Relaxed point defects in InGaO3 (P63/mmc)

Each is one defect in a periodic cell, named by the atoms that it adds and removes. Nearby atoms may have rearranged, and its site needn't be the most stable one. Unless it was free, the lattice is the bulk crystal's, which may come from another functional.

One O vacancy (Ga18In18O53, charge +2), loosely relaxed in r2SCAN:
89
Lattice="9.9626 0 0 4.9813 8.6278 0 0 0 12.0453" pbc="T T T"
O 3.327 1.917 1.037
O 6.629 1.916 1.038
O 8.298 4.805 1.038
O 11.621 4.803 1.037
O 6.644 7.665 1.036
O 9.961 7.67 1.043
O 13.276 7.666 1.036
O 4.978 4.793 1.057
O 9.959 0.136 2.788
O 8.414 2.809 2.785
O 11.502 2.808 2.787
O 3.313 0.001 3.012
O 6.641 0.001 3.016
Ga 3.302 1.908 2.99
Ga 6.65 1.908 2.991
O 4.976 2.861 3.019
Ga 4.977 4.792 3.003
Ga 8.311 4.786 2.991
Ga 11.604 4.785 2.99
O 9.958 5.747 3.015
O 6.648 5.759 3.013
O 13.266 5.758 3.014
Ga 6.637 7.685 2.99
Ga 9.958 7.668 2.985
Ga 13.279 7.685 2.99
Ga 9.957 1.919 3.332
O 3.247 1.952 4.936
O 6.71 1.954 4.937
O 8.303 4.717 4.938
O 11.615 4.717 4.937
O 4.979 4.796 4.947
O 6.576 7.713 4.938
O 9.959 7.671 4.94
O 13.346 7.713 4.937
O 9.958 1.92 5.148
In 3.314 0.005 5.969
In 6.645 0.005 5.967
In 4.979 2.874 5.969
In 9.961 5.747 5.967
In 6.643 5.756 5.972
In 13.279 5.755 5.971
In 1.679 2.89 6.165
In 8.279 2.89 6.169
In 4.98 8.606 6.165
O 1.693 0.942 7.125
O 8.267 0.939 7.124
O 4.98 0.953 7.05
O 3.35 3.853 7.071
O 6.608 3.854 7.071
O 9.963 3.878 7.125
O 4.98 6.678 7.072
O 8.31 6.718 7.051
O 11.614 6.718 7.05
Ga 4.983 0.968 9.018
O 4.983 2.872 9.026
Ga 3.344 3.851 9.01
Ga 6.621 3.852 9.011
O 6.651 5.76 9.023
O 13.278 5.76 9.023
Ga 4.983 6.688 9.011
Ga 8.3 6.713 9.018
Ga 11.629 6.712 9.018
O 3.308 0.013 9.125
O 6.657 0.013 9.125
Ga 1.659 0.965 9.076
Ga 8.306 0.965 9.075
O 1.667 2.883 9.066
O 8.298 2.884 9.057
Ga 9.964 3.835 9.077
O 9.964 5.739 9.128
O 4.983 8.626 9.066
O 4.98 0.976 10.993
O 3.359 3.861 10.967
O 6.603 3.859 10.967
O 4.98 6.665 10.967
O 8.286 6.705 10.993
O 11.637 6.705 10.992
O 1.564 1.017 11.105
O 8.395 1.019 11.103
O 9.96 3.724 11.105
In 1.774 2.945 12.016
In 4.979 2.881 12.035
In 8.186 2.944 12.023
In 3.321 5.752 12.04
In 6.637 5.751 12.038
In 9.96 5.767 12.016
In 4.978 8.498 12.012
In 8.312 8.622 12.021
In 11.609 8.622 12.017

One O vacancy (Ga18In18O53, charge +1, atomic moments summing to 0.6 μB), loosely relaxed in r2SCAN:
89
Lattice="9.9626 0 0 4.9813 8.6278 0 0 0 12.0453" pbc="T T T"
In 1.692 2.898 0.035
In 8.267 2.897 0.04
In 4.98 8.592 0.032
O 3.337 1.909 1.046
O 6.62 1.906 1.046
O 4.979 4.793 1.046
O 8.302 4.819 1.047
O 11.619 4.817 1.046
O 6.658 7.662 1.047
O 9.961 7.67 1.045
O 13.263 7.663 1.045
O 9.959 0.108 2.82
O 8.39 2.823 2.817
O 11.526 2.822 2.819
O 3.317 -0.001 3.031
Ga 3.309 1.909 2.994
Ga 6.644 1.908 2.995
O 4.977 2.867 3.027
Ga 4.977 4.792 2.997
Ga 8.308 4.792 2.994
Ga 11.609 4.791 2.994
O 6.643 5.756 3.022
O 9.958 5.751 3.034
O 13.273 5.755 3.022
Ga 6.641 7.68 2.994
Ga 9.959 7.668 2.986
Ga 13.276 7.679 2.994
O 11.619 8.627 3.034
Ga 9.957 1.919 3.284
O 3.257 1.952 4.943
O 6.701 1.954 4.944
O 8.298 4.724 4.944
O 11.621 4.725 4.943
O 4.979 4.797 4.949
O 6.579 7.704 4.944
O 9.96 7.671 4.947
O 13.342 7.704 4.943
O 9.958 1.919 5.118
In 3.314 0.004 5.97
In 6.644 0.004 5.969
In 4.979 2.881 5.976
In 9.96 5.748 5.967
In 3.321 5.752 5.979
In 6.638 5.752 5.98
In 1.678 2.889 6.157
In 8.28 2.889 6.161
In 4.979 8.606 6.157
O 4.98 0.964 7.045
O 8.3 6.712 7.046
O 11.622 6.712 7.045
O 1.694 0.941 7.105
O 8.264 0.938 7.106
O 3.352 3.855 7.082
O 6.606 3.855 7.083
O 9.963 3.88 7.105
O 4.98 6.676 7.082
O 0.001 0.003 9.019
Ga 4.982 0.966 9.013
O 1.662 2.88 9.02
O 4.983 2.878 9.049
O 8.303 2.88 9.014
Ga 3.332 3.845 9.035
Ga 6.633 3.845 9.036
O 6.646 5.758 9.045
O 13.282 5.757 9.045
Ga 4.983 6.702 9.035
Ga 8.3 6.713 9.014
Ga 11.627 6.713 9.013
O 3.319 0.006 9.08
O 6.645 0.006 9.083
Ga 1.664 0.961 9.06
Ga 8.299 0.961 9.06
Ga 9.963 3.842 9.061
O 9.963 5.752 9.084
O 1.611 0.988 11.046
O 4.979 0.967 10.982
O 8.348 0.99 11.045
O 3.312 3.834 10.993
O 6.65 3.833 10.994
O 9.959 3.778 11.048
O 4.98 6.721 10.993
O 8.294 6.71 10.983
O 11.629 6.709 10.982
In 4.979 2.876 12.023
In 6.641 5.755 12.028
In 9.961 5.766 12.012
In 13.28 5.755 12.028
In 8.31 8.623 12.016
In 11.61 8.623 12.012

One Ga vacancy (Ga17In18O54, charge -3), loosely relaxed in r2SCAN:
89
Lattice="9.9626 0 0 4.9813 8.6278 0 0 0 12.0453" pbc="T T T"
In 9.963 0.032 0.139
In 8.33 2.862 0.125
In 11.597 2.862 0.104
O 3.363 1.891 1.024
O 6.592 1.884 1.023
O 9.968 1.926 0.963
O 4.983 4.796 1.034
O 11.622 4.844 1.023
O 8.304 4.852 1.023
O 6.697 7.641 1.025
O 13.225 7.641 1.025
O 9.964 7.67 1.029
Ga 3.307 1.934 3.01
Ga 6.65 1.933 3.01
O 4.979 2.882 3.008
O 1.825 2.97 3.029
O 8.128 2.973 2.997
Ga 4.98 4.793 3.01
Ga 8.291 4.773 3.009
Ga 11.631 4.771 3.009
O 3.325 5.746 3.011
O 6.634 5.747 3.014
O 9.961 5.756 3.008
Ga 6.619 7.669 3.011
Ga 9.96 7.667 3.009
Ga 13.302 7.668 3.011
O 4.979 8.427 2.983
O 8.307 8.623 3.01
O 11.613 8.622 3.017
O 3.372 1.886 4.996
O 6.596 1.891 4.995
O 4.981 4.793 4.986
O 8.306 4.845 4.995
O 11.62 4.853 4.996
O 6.684 7.648 4.997
O 13.242 7.646 4.997
O 9.96 7.667 4.99
O 9.956 1.91 5.06
In 9.963 0.034 5.922
In 8.329 2.861 5.908
In 11.596 2.861 5.886
In 3.32 0.002 6.038
In 6.644 0.003 6.031
In 4.983 2.875 6.033
In 9.963 5.75 6.039
In 6.644 5.753 6.026
In 13.282 5.753 6.03
O 8.276 0.948 7.096
O 1.686 0.953 7.092
O 4.985 0.955 7.102
O 3.303 3.825 7.069
O 6.66 3.829 7.073
O 9.968 3.858 7.089
O 4.984 6.728 7.075
O 8.303 6.713 7.102
O 11.623 6.717 7.101
O 0.003 0.005 9.027
O 3.33 0 9.031
O 6.639 0 9.04
Ga 1.66 0.965 9.034
Ga 4.984 0.96 9.032
Ga 8.309 0.965 9.039
O 1.664 2.879 9.038
O 4.985 2.889 9.03
O 8.307 2.879 9.032
Ga 3.309 3.829 9.028
Ga 6.661 3.829 9.034
Ga 9.967 3.832 9.031
O 3.333 5.751 9.032
O 6.637 5.751 9.038
O 9.966 5.762 9.027
Ga 4.984 6.732 9.037
Ga 8.307 6.715 9.032
Ga 11.624 6.715 9.031
O 1.68 0.944 10.975
O 8.287 0.948 10.98
O 4.98 0.96 10.962
O 3.309 3.828 10.99
O 6.66 3.825 10.995
O 9.962 3.863 10.972
O 4.982 6.736 10.997
O 8.309 6.715 10.961
O 11.62 6.711 10.961
In 3.319 0.002 12.028
In 6.643 0.001 12.021
In 4.981 2.876 12.038
In 6.645 5.755 12.031
In 9.964 5.751 12.028
In 13.282 5.754 12.035

One Ga vacancy (Ga17In18O54, charge -2, atomic moments summing to 0.9 μB), loosely relaxed in r2SCAN:
89
Lattice="9.9626 0 0 4.9813 8.6278 0 0 0 12.0453" pbc="T T T"
In 9.963 0.019 0.101
In 8.314 2.871 0.075
In 11.613 2.872 0.058
O 9.967 1.932 0.946
O 3.348 1.902 1.028
O 6.612 1.896 1.031
O 4.984 4.797 1.039
O 8.299 4.831 1.031
O 11.624 4.825 1.028
O 6.68 7.647 1.032
O 9.964 7.672 1.035
O 13.242 7.651 1.031
Ga 3.304 1.931 3.007
Ga 6.654 1.929 3.011
O 1.784 2.947 3.035
O 4.98 2.878 3.005
O 8.179 2.944 3.005
Ga 4.979 4.792 3.01
Ga 8.297 4.773 3.01
Ga 11.627 4.771 3.007
O 3.321 5.749 3.009
O 6.638 5.748 3.018
O 9.961 5.755 3.004
Ga 6.622 7.673 3.012
Ga 9.96 7.667 3.009
Ga 13.299 7.673 3.012
O 4.979 8.481 2.98
O 8.305 8.624 3.01
O 11.614 8.623 3.02
O 3.361 1.894 4.989
O 6.612 1.903 4.99
O 4.979 4.791 4.981
O 8.305 4.825 4.989
O 11.621 4.84 4.989
O 6.665 7.657 4.991
O 9.959 7.666 4.984
O 13.262 7.654 4.991
O 9.951 1.902 5.081
In 11.61 2.868 5.915
In 3.32 0.002 6.029
In 6.643 0.002 6.019
In 9.962 0.013 5.975
In 4.981 2.875 6.03
In 8.315 2.868 5.955
In 3.321 5.753 6.027
In 6.642 5.752 6.018
In 9.963 5.751 6.033
O 1.681 0.961 7.088
O 4.986 0.954 7.094
O 8.279 0.95 7.094
O 3.306 3.828 7.07
O 6.653 3.834 7.075
O 9.97 3.848 7.082
O 4.985 6.717 7.079
O 8.301 6.713 7.092
O 11.624 6.719 7.093
O 0.004 0.004 9.021
O 3.327 0.002 9.031
O 6.642 0.002 9.044
Ga 1.66 0.965 9.035
Ga 4.984 0.961 9.031
Ga 8.308 0.964 9.039
O 1.664 2.879 9.044
O 4.985 2.886 9.026
O 8.306 2.879 9.03
Ga 3.314 3.832 9.026
Ga 6.655 3.832 9.033
Ga 9.967 3.833 9.027
O 3.33 5.752 9.031
O 6.64 5.752 9.041
O 9.966 5.758 9.024
Ga 4.984 6.725 9.039
Ga 8.306 6.714 9.032
Ga 11.625 6.714 9.031
O 1.672 0.947 10.98
O 4.981 0.961 10.971
O 8.296 0.951 10.983
O 3.318 3.833 10.986
O 6.653 3.828 10.991
O 9.96 3.857 10.974
O 4.981 6.731 10.995
O 8.31 6.714 10.971
O 11.62 6.71 10.97
In 3.32 0.003 12.037
In 6.643 0.002 12.029
In 4.982 2.877 12.044
In 6.643 5.754 12.033
In 9.964 5.751 12.042
In 13.283 5.754 12.04

One In vacancy (Ga18In17O54, charge -3), loosely relaxed in r2SCAN:
89
Lattice="9.9626 0 0 4.9813 8.6278 0 0 0 12.0453" pbc="T T T"
In 11.586 2.818 0
In 9.96 5.754 0.021
O 8.281 4.784 1.048
O 11.639 4.786 1.048
O 9.96 7.691 1.048
O 3.346 1.934 1.09
O 6.613 1.933 1.09
O 9.959 2.137 1.132
O 4.977 4.765 1.09
O 6.829 7.561 1.132
O 13.096 7.563 1.128
Ga 3.325 1.923 3.028
Ga 6.629 1.921 3.027
Ga 9.959 1.916 2.978
Ga 4.976 4.783 3.027
Ga 8.287 4.786 2.988
Ga 11.629 4.786 2.988
O 9.958 5.751 3.001
Ga 6.638 7.669 2.977
Ga 9.958 7.68 2.988
Ga 13.28 7.669 2.976
O 3.335 0.023 3.095
O 6.619 0.022 3.094
O 9.959 -0.001 3.063
O 1.686 2.88 3.091
O 4.977 2.876 3.083
O 8.268 2.879 3.095
O 3.326 5.725 3.098
O 6.626 5.723 3.094
O 3.325 1.925 5.001
O 6.631 1.923 4.999
O 9.961 1.921 4.968
O 4.979 4.786 5
O 8.307 4.8 4.966
O 11.611 4.797 4.967
O 6.64 7.67 4.968
O 9.959 7.662 4.967
O 13.28 7.672 4.967
In 3.319 0.003 6.018
In 6.64 0.002 6.019
In 9.96 0.002 6.025
In 4.98 2.878 6.04
In 8.3 2.878 6.017
In 11.621 2.878 6.024
In 6.64 5.754 6.019
In 9.961 5.754 6.006
In 13.28 5.756 6.015
O 9.96 3.845 7.041
O 8.307 6.711 7.04
O 11.616 6.709 7.04
O 1.663 0.963 7.074
O 4.98 0.969 7.073
O 8.297 0.965 7.073
O 3.327 3.837 7.074
O 6.635 3.834 7.074
O 4.978 6.708 7.073
O 11.614 2.908 8.945
O 6.673 5.752 8.949
O 8.322 8.61 8.949
O 11.605 8.609 8.948
O 9.964 0.005 8.97
O 4.983 2.881 9.036
O 8.314 2.908 8.95
Ga 9.964 3.849 9.013
O 9.963 5.757 8.954
O 13.254 5.752 8.953
Ga 8.311 6.711 9.013
Ga 11.615 6.71 9.012
Ga 1.661 0.963 9.065
Ga 4.982 0.951 9.052
Ga 8.302 0.964 9.063
Ga 3.312 3.845 9.052
Ga 6.654 3.846 9.052
Ga 4.982 6.714 9.063
O 1.841 1.067 10.913
O 8.114 1.069 10.91
O 4.981 6.498 10.909
O 4.98 0.943 10.992
O 3.303 3.846 10.992
O 6.657 3.848 10.993
O 9.963 3.869 10.95
O 8.328 6.699 10.951
O 11.592 6.698 10.951
In 3.249 0.003 12.043
In 6.71 0.002 12.043
In 8.336 2.817 12.042
In 4.98 2.878 12.022
In 6.605 5.815 12.043
In 13.316 5.815 12.039

One In vacancy (Ga18In17O54, charge -2, atomic moments summing to 0.9 μB), loosely relaxed in r2SCAN:
89
Lattice="9.9626 0 0 4.9813 8.6278 0 0 0 12.0453" pbc="T T T"
In 9.961 5.755 0.016
O 8.285 4.787 1.049
O 11.635 4.787 1.049
O 9.959 7.688 1.05
O 3.34 1.93 1.082
O 6.618 1.931 1.082
O 9.956 2.107 1.118
O 4.977 4.772 1.082
O 6.807 7.574 1.12
O 13.106 7.569 1.122
Ga 3.323 1.921 3.023
Ga 6.63 1.921 3.022
Ga 9.958 1.916 2.989
Ga 4.977 4.785 3.023
Ga 8.291 4.789 2.996
Ga 11.625 4.788 2.995
O 9.958 5.751 2.999
Ga 6.636 7.669 2.99
Ga 9.958 7.676 2.995
Ga 13.278 7.669 2.988
O 14.939 8.627 3.033
O 3.33 0.015 3.078
O 6.623 0.016 3.077
O 1.677 2.879 3.073
O 4.977 2.875 3.07
O 8.275 2.879 3.078
O 3.323 5.731 3.08
O 6.629 5.731 3.075
O 3.321 1.922 4.992
O 6.634 1.921 4.991
O 9.961 1.915 4.966
O 4.98 4.79 4.992
O 8.307 4.801 4.968
O 11.612 4.798 4.968
O 6.634 7.673 4.967
O 9.96 7.663 4.967
O 13.285 7.675 4.965
In 3.318 0.003 6.017
In 6.641 0.003 6.018
In 9.961 0.002 6.028
In 4.979 2.877 6.033
In 8.301 2.877 6.015
In 11.621 2.877 6.022
In 6.64 5.756 6.02
In 9.961 5.755 6.015
In 13.282 5.756 6.017
O 9.96 3.839 7.048
O 8.303 6.715 7.048
O 11.621 6.714 7.048
O 1.659 0.961 7.076
O 4.98 0.966 7.073
O 8.302 0.963 7.075
O 3.325 3.837 7.072
O 6.637 3.834 7.071
O 4.98 6.713 7.076
O 9.963 0.004 8.996
Ga 4.983 0.956 9.044
O 4.984 2.881 9.035
O 8.312 2.9 8.971
O 11.618 2.901 8.965
Ga 3.316 3.843 9.045
Ga 6.651 3.843 9.043
Ga 9.964 3.847 9.017
O 6.667 5.752 8.967
O 9.964 5.757 8.964
O 13.262 5.753 8.97
Ga 8.31 6.712 9.017
Ga 11.618 6.712 9.017
O 8.318 8.616 8.97
O 11.611 8.617 8.969
Ga 1.661 0.962 9.054
Ga 8.304 0.963 9.052
Ga 4.983 6.714 9.053
O 1.817 1.054 10.924
O 8.139 1.054 10.923
O 4.982 6.53 10.923
O 4.982 0.948 10.991
O 3.307 3.845 10.991
O 6.652 3.844 10.99
O 9.962 3.865 10.958
O 8.324 6.7 10.959
O 11.598 6.702 10.958
In 3.266 0.002 12.039
In 6.694 0.002 12.044
In 8.326 2.833 12.04
In 11.593 2.832 12.044
In 4.978 2.879 12.029
In 6.613 5.799 12.04
In 13.309 5.803 12.039

One interstitial O atom (Ga18In18O55, charge -2), loosely relaxed in r2SCAN:
91
Lattice="9.9626 0 0 4.9813 8.6278 0 0 0 12.0453" pbc="T T T"
In 0.001 0.002 0.031
In 1.651 2.859 0.038
In 13.277 5.746 0.019
In 3.305 -0.001 0.088
O 6.624 1.918 1.022
O 3.417 1.984 0.985
O 9.846 1.969 0.979
O 4.989 4.778 1.022
O 8.282 4.791 1.021
O 11.605 4.804 1.023
O 6.619 7.536 0.983
O 9.995 7.637 1.015
O 13.26 7.662 1.025
O 1.64 0.957 2.411
Ga 3.188 1.837 2.961
Ga 10.068 1.843 2.961
Ga 6.631 1.929 2.983
O 8.3 2.863 3.02
Ga 4.987 4.779 2.983
Ga 8.273 4.776 2.982
O 9.945 5.738 2.995
O 13.275 5.74 2.963
O 6.631 5.757 3.049
Ga 6.637 7.807 2.961
O 11.612 8.625 2.993
O 4.962 2.865 3.05
Ga 11.61 4.888 3.052
Ga 10.043 7.606 3.052
Ga 13.184 7.609 3.053
O 8.516 8.491 3.097
O 11.614 3.124 3.191
O 14.714 8.49 3.205
O 3.304 1.885 4.941
O 9.95 1.916 4.944
O 6.657 7.682 4.942
O 6.64 1.886 4.963
O 4.936 4.81 4.962
O 8.315 4.792 4.962
O 11.618 4.909 5.062
O 10.023 7.621 5.058
O 13.166 7.594 5.064
In 4.963 2.868 5.917
In 11.614 2.887 5.899
In 6.632 5.758 5.922
In 14.92 8.614 5.888
In 8.3 2.867 5.962
In 8.299 8.621 5.973
In 9.949 5.749 6.105
In 13.272 5.747 6.144
In 11.609 8.624 6.108
O 1.638 0.964 7.035
O 6.625 3.836 7.033
O 4.956 0.991 7.073
O 8.324 0.969 7.065
O 3.322 3.781 7.064
O 9.955 3.8 7.068
O 5.02 6.729 7.062
O 8.257 6.705 7.074
O 11.598 6.713 7.165
O 0.006 0.004 9.036
O 3.306 0.005 8.998
O 6.636 0.017 8.999
Ga 1.654 0.958 8.989
Ga 4.968 0.959 9.021
Ga 8.306 0.958 9.012
O 1.656 2.864 9.033
O 8.291 2.877 9.024
Ga 3.313 3.822 9.014
Ga 6.636 3.833 8.966
Ga 9.961 3.824 9.014
O 3.334 5.74 8.959
O 9.94 5.741 9.007
Ga 4.983 6.717 9.012
Ga 8.29 6.716 9.021
O 4.982 2.878 9.055
O 6.635 5.744 9.054
Ga 11.617 6.708 9.059
O 6.641 3.827 10.941
O 4.97 0.926 10.961
O 8.287 0.939 10.955
O 1.666 0.95 11.005
O 9.966 3.841 10.957
O 3.296 3.857 10.957
O 4.939 6.708 10.956
O 8.316 6.727 10.961
O 11.631 6.7 10.958
In 4.985 2.879 11.964
In 8.276 2.881 11.99
In 6.631 5.733 11.961
In 9.954 5.744 12.026
In 11.617 8.623 12.032

One interstitial O atom (Ga18In18O55, charge -1, atomic moments summing to 0.9 μB), loosely relaxed in r2SCAN:
91
Lattice="9.9626 0 0 4.9813 8.6278 0 0 0 12.0453" pbc="T T T"
In 8.271 2.884 0.007
In 3.324 5.747 0.017
In 8.302 8.601 0.157
O 6.609 1.9 1.033
O 3.297 1.961 1.046
O 9.887 1.964 1.012
O 4.992 4.772 1.034
O 8.294 4.814 1.027
O 11.605 4.801 1.003
O 6.593 7.55 1.018
O 10.067 7.609 0.983
O 13.28 7.689 1.017
O 1.465 0.861 2.66
O 3.319 5.747 2.94
O 8.501 8.513 2.864
O 6.637 0.003 3.017
Ga 3.196 1.839 2.998
Ga 6.613 1.924 2.987
Ga 9.999 1.982 2.998
O 4.938 2.85 3.026
O 8.28 2.879 2.971
Ga 4.974 4.766 2.991
Ga 8.289 4.787 2.985
Ga 11.626 4.884 3.011
O 6.634 5.73 3.045
O 9.958 5.744 3.011
Ga 10.046 7.619 3.017
Ga 13.185 7.613 2.978
Ga 6.704 7.676 2.998
O 11.637 3.098 3.163
O 14.741 8.48 3.314
O 3.312 1.844 4.94
O 6.647 1.919 4.953
O 9.917 1.961 4.952
O 4.94 4.8 4.953
O 8.316 4.777 4.957
O 11.635 4.904 5.029
O 13.194 7.598 5.008
O 6.718 7.659 4.951
O 9.967 7.661 5.006
In 4.964 2.866 5.943
In 11.619 2.896 5.889
In 6.639 5.743 5.945
In 14.937 8.621 5.878
In 6.627 0.008 6.023
In 9.953 5.761 6.045
In 8.291 2.881 6.051
In 13.28 5.75 6.136
In 8.3 8.62 6.087
O 1.618 0.976 7.036
O 6.609 3.846 7.049
O 5.025 6.739 7.045
O 8.312 0.94 7.054
O 4.989 0.988 7.079
O 3.313 3.774 7.051
O 9.979 3.831 7.064
O 8.279 6.679 7.086
O 11.594 6.746 7.125
O 3.341 5.734 8.925
O 0.003 0.004 9.034
O 3.31 0.007 8.961
Ga 1.654 0.958 9.005
Ga 4.965 0.966 9.04
Ga 8.307 0.962 9.005
O 4.981 2.877 9.044
O 8.291 2.881 8.971
Ga 3.319 3.819 9.011
Ga 6.632 3.832 9.001
Ga 9.962 3.83 9.005
O 9.953 5.75 9.041
Ga 4.988 6.717 9.006
Ga 8.295 6.715 9.035
Ga 11.625 6.716 9.029
O 6.632 0.027 9.066
O 1.66 2.866 9.053
O 6.638 5.745 9.06
O 9.937 3.825 10.95
O 11.671 6.688 10.936
O 1.684 0.933 11
O 4.926 0.946 10.993
O 8.31 0.975 10.959
O 3.315 3.847 10.965
O 6.637 3.81 10.966
O 4.945 6.704 10.956
O 8.304 6.744 10.976
In 0.011 0.009 12.035
In 6.648 0.001 11.954
In 4.957 2.864 12.025
In 11.598 2.87 12.005
In 6.631 5.732 11.96
In 9.966 5.741 11.976

One interstitial Ga atom (Ga19In18O54, charge +3), loosely relaxed in r2SCAN:
91
Lattice="9.9626 0 0 4.9813 8.6278 0 0 0 12.0453" pbc="T T T"
In 8.279 2.878 0.04
In 6.633 5.731 0.038
In 13.274 5.744 0.022
In 11.612 8.623 0.023
In 4.985 2.878 0.06
In 9.953 5.746 0.055
O 3.168 1.829 1.014
O 10.091 1.831 0.997
O 11.62 4.698 1.033
O 9.877 7.714 1.034
O 13.344 7.703 1.032
O 6.633 7.819 0.992
O 6.638 1.908 1.082
O 4.972 4.795 1.082
O 8.282 4.782 1.082
Ga 1.643 0.943 1.648
O 4.969 2.869 2.947
O 0.145 0.081 2.998
O 3.148 0.078 3.009
Ga 6.631 1.893 3.034
O 1.643 2.694 3.011
O 8.292 2.868 2.966
Ga 4.956 4.796 3.034
Ga 8.306 4.795 3.036
Ga 11.61 4.766 2.962
O 6.631 5.747 2.968
O 9.959 5.749 2.96
O 13.26 5.749 2.995
Ga 9.932 7.67 2.961
Ga 13.29 7.672 2.959
O 11.609 8.607 2.995
Ga 3.41 1.971 3.257
Ga 9.847 1.969 3.274
Ga 6.628 7.542 3.281
O 11.602 4.715 4.891
O 9.88 7.694 4.889
O 13.346 7.706 4.89
O 6.627 1.934 4.965
O 4.988 4.774 4.966
O 8.28 4.782 4.968
O 3.335 1.927 5.098
O 9.928 1.918 5.111
O 6.624 7.641 5.116
In 13.263 5.752 5.928
In 11.612 8.612 5.925
In 9.962 5.753 5.96
In 4.988 2.881 6.139
In 8.273 2.883 6.128
In 11.613 2.896 6.1
In 6.631 5.725 6.13
In 8.313 8.613 6.102
In 14.91 8.611 6.125
O 11.621 6.713 6.985
O 5.001 0.914 7.074
O 8.255 0.921 7.077
O 1.657 0.959 7.12
O 6.636 3.832 7.099
O 3.29 3.875 7.074
O 9.97 3.867 7.076
O 4.923 6.692 7.077
O 8.334 6.704 7.077
O 4.98 2.877 8.945
Ga 1.654 0.957 9.005
Ga 5.014 0.966 9.002
Ga 8.253 0.966 9.002
O 8.293 2.878 8.962
Ga 3.341 3.861 9.003
Ga 9.929 3.864 9.005
O 6.637 5.745 8.962
O 9.982 5.765 9.02
O 13.25 5.762 9.048
Ga 4.961 6.666 9.002
Ga 8.31 6.669 9.005
Ga 11.616 6.709 9
O 11.614 8.598 9.049
O 11.617 2.906 9.127
Ga 6.636 3.832 9.076
O 8.324 8.611 9.128
O 14.911 8.611 9.111
O 1.65 0.954 10.935
O 5.039 1.033 10.969
O 8.227 1.024 10.966
O 3.413 3.848 10.969
O 6.628 3.827 11.005
O 9.859 3.862 10.969
O 4.999 6.612 10.964
O 8.276 6.606 10.967
O 11.608 6.703 11.033
In 11.613 2.973 11.692
In 8.381 8.57 11.688
In 14.844 8.569 11.694

One interstitial Ga atom (Ga19In18O54, charge +1), loosely relaxed in r2SCAN:
91
Lattice="9.9626 0 0 4.9813 8.6278 0 0 0 12.0453" pbc="T T T"
In 3.335 0.012 0.023
In 8.303 2.884 0.023
In 3.331 5.747 0.024
In 6.642 0.01 0.062
In 1.678 2.885 0.06
In 6.65 5.748 0.061
O 3.328 1.911 1.08
O 6.662 1.927 1.081
O 4.98 4.805 1.082
O 8.336 4.802 1.061
O 11.612 4.819 1.059
O 9.959 7.648 1.06
Ga 0.006 0.006 1.248
O 9.962 1.965 1.228
O 13.258 7.642 1.228
O 6.689 7.666 1.229
O 6.607 0.015 3.037
Ga 3.336 1.926 3.045
Ga 6.638 1.927 3.046
O 1.695 2.906 3.036
Ga 4.988 4.785 3.045
Ga 8.312 4.8 3.023
Ga 11.623 4.798 3.023
O 6.657 5.716 3.036
Ga 9.968 7.667 3.023
O 0.002 0.003 3.104
O 3.366 0.014 3.079
O 4.986 2.878 3.062
O 8.279 2.908 3.08
O 3.314 5.714 3.08
O 9.967 5.755 3.064
Ga 9.969 2.068 3.172
Ga 6.773 7.598 3.173
Ga 13.156 7.597 3.172
O 3.3 1.92 4.986
O 6.666 1.899 4.986
O 9.981 1.934 5.036
O 5.002 4.823 4.985
O 8.299 4.807 4.986
O 11.628 4.783 4.985
O 6.653 7.66 5.036
O 9.982 7.68 4.985
O 13.276 7.677 5.036
In 0.008 0.005 6.037
In 3.364 0.009 6.043
In 4.991 2.882 5.96
In 8.293 2.911 6.043
In 3.314 5.727 6.042
In 9.972 5.758 5.974
In 6.616 0.005 6.089
In 1.685 2.911 6.089
In 6.668 5.729 6.089
O 1.676 0.956 7.044
O 8.316 0.976 7.043
O 4.98 6.714 7.043
O 4.978 1.018 7.082
O 3.382 3.826 7.082
O 6.614 3.805 7.082
O 9.96 3.875 7.076
O 8.348 6.713 7.075
O 11.61 6.689 7.074
O 0.01 0.007 8.948
Ga 1.805 1.041 8.915
Ga 8.178 1.045 8.914
O 11.639 2.932 8.926
O 6.694 5.734 8.923
Ga 4.989 6.561 8.914
O 11.588 8.613 8.923
Ga 4.991 0.973 9.049
O 8.312 2.933 8.965
Ga 3.338 3.839 9.049
Ga 6.649 3.839 9.05
Ga 9.974 3.855 9.023
O 13.251 5.733 8.964
Ga 8.325 6.714 9.022
Ga 11.623 6.71 9.021
O 8.357 8.614 8.967
O 4.993 2.884 9.116
O 9.973 5.76 9.155
O 1.857 1.087 10.849
O 8.105 1.07 10.845
O 5 6.481 10.845
In 0.003 0.001 10.989
O 4.999 0.941 11.006
O 3.306 3.847 11.006
O 9.981 3.77 11.003
O 6.671 3.862 11.006
O 8.245 6.745 11.004
O 11.69 6.761 11.003
In 4.991 2.882 11.995
In 9.971 5.758 11.98
